Relaxed structures: SrCaAsI

One point defect at a time was put into SrCaAsI: Ca vacancy; Sr vacancy. The perfect cell has 32 atoms. Its lattice was held, and the atoms relaxed.

SrCaAsI (Pmm2), relaxed in r2SCAN (VASP):
{"group": "Pmm2", "cell": {"a": 4.886, "b": 4.979, "c": 7.346}, "sites": [["As", "1b", 0, 0.5, 0.6996], ["Ca", "1d", 0.5, 0.5, 0.8839], ["I", "1c", 0.5, 0, 0.1683], ["Sr", "1a", 0, 0, 0.4843]]}

A neutral Ca vacancy in SrCaAsI (Pmm2), 32-atom cell, relaxed in r2SCAN (VASP):
{"group": "Fmm2", "cell": {"a": 19.542, "b": 19.914, "c": 14.692}, "sites": [["As", "8d", 0.0652, 0, 0.1109], ["As", "8d", 0.2425, 0, 0.5313], ["As", "16e", 0.1264, 0.2427, 0.09], ["Ca", "4a", 0, 0, 0.2783], ["Ca", "8b", 0.25, 0.25, 0.1855], ["Ca", "8c", 0, 0.2461, 0.1844], ["Ca", "8d", 0.1994, 0, 0.2023], ["I", "8c", 0, 0.1306, 0.387], ["I", "8c", 0, 0.1312, 0.8315], ["I", "16e", 0.2496, 0.1267, 0.8174], ["Sr", "16e", 0.1277, 0.1115, 0.9894], ["Sr", "16e", 0.1515, 0.1245, 0.5052]]}

A neutral Sr vacancy in SrCaAsI (Pmm2), 32-atom cell, relaxed in r2SCAN (VASP):
{"group": "Fmm2", "cell": {"a": 19.542, "b": 19.914, "c": 14.692}, "sites": [["As", "8c", 0, 0.0647, 0.3594], ["As", "8c", 0, 0.1477, 0.8305], ["As", "16e", 0.2238, 0.1273, 0.3439], ["Ca", "16e", 0.1195, 0.1165, 0.4724], ["Ca", "16e", 0.1362, 0.1315, 0.9145], ["I", "8d", 0.1198, 0, 0.037], ["I", "8d", 0.1358, 0, 0.6179], ["I", "16e", 0.117, 0.2415, 0.0825], ["Sr", "4a", 0, 0, 0.7582], ["Sr", "8b", 0.25, 0.25, 0.2331], ["Sr", "8c", 0, 0.2118, 0.2523], ["Sr", "8d", 0.1491, 0, 0.2656]]}

A neutral Sr vacancy in SrCaAsI (Pmm2), 32-atom cell, relaxed in PBEsol (VASP):
{"group": "Fmm2", "cell": {"a": 19.328, "b": 19.632, "c": 14.584}, "sites": [["As", "8c", 0, 0.0649, 0.3586], ["As", "8c", 0, 0.1484, 0.8321], ["As", "16e", 0.2214, 0.1281, 0.3432], ["Ca", "16e", 0.1183, 0.1165, 0.4737], ["Ca", "16e", 0.1375, 0.1335, 0.9139], ["I", "8d", 0.1206, 0, 0.034], ["I", "8d", 0.1349, 0, 0.6198], ["I", "16e", 0.1155, 0.241, 0.0831], ["Sr", "4a", 0, 0, 0.7618], ["Sr", "8b", 0.25, 0.25, 0.23], ["Sr", "8c", 0, 0.2103, 0.2542], ["Sr", "8d", 0.1465, 0, 0.2645]]}
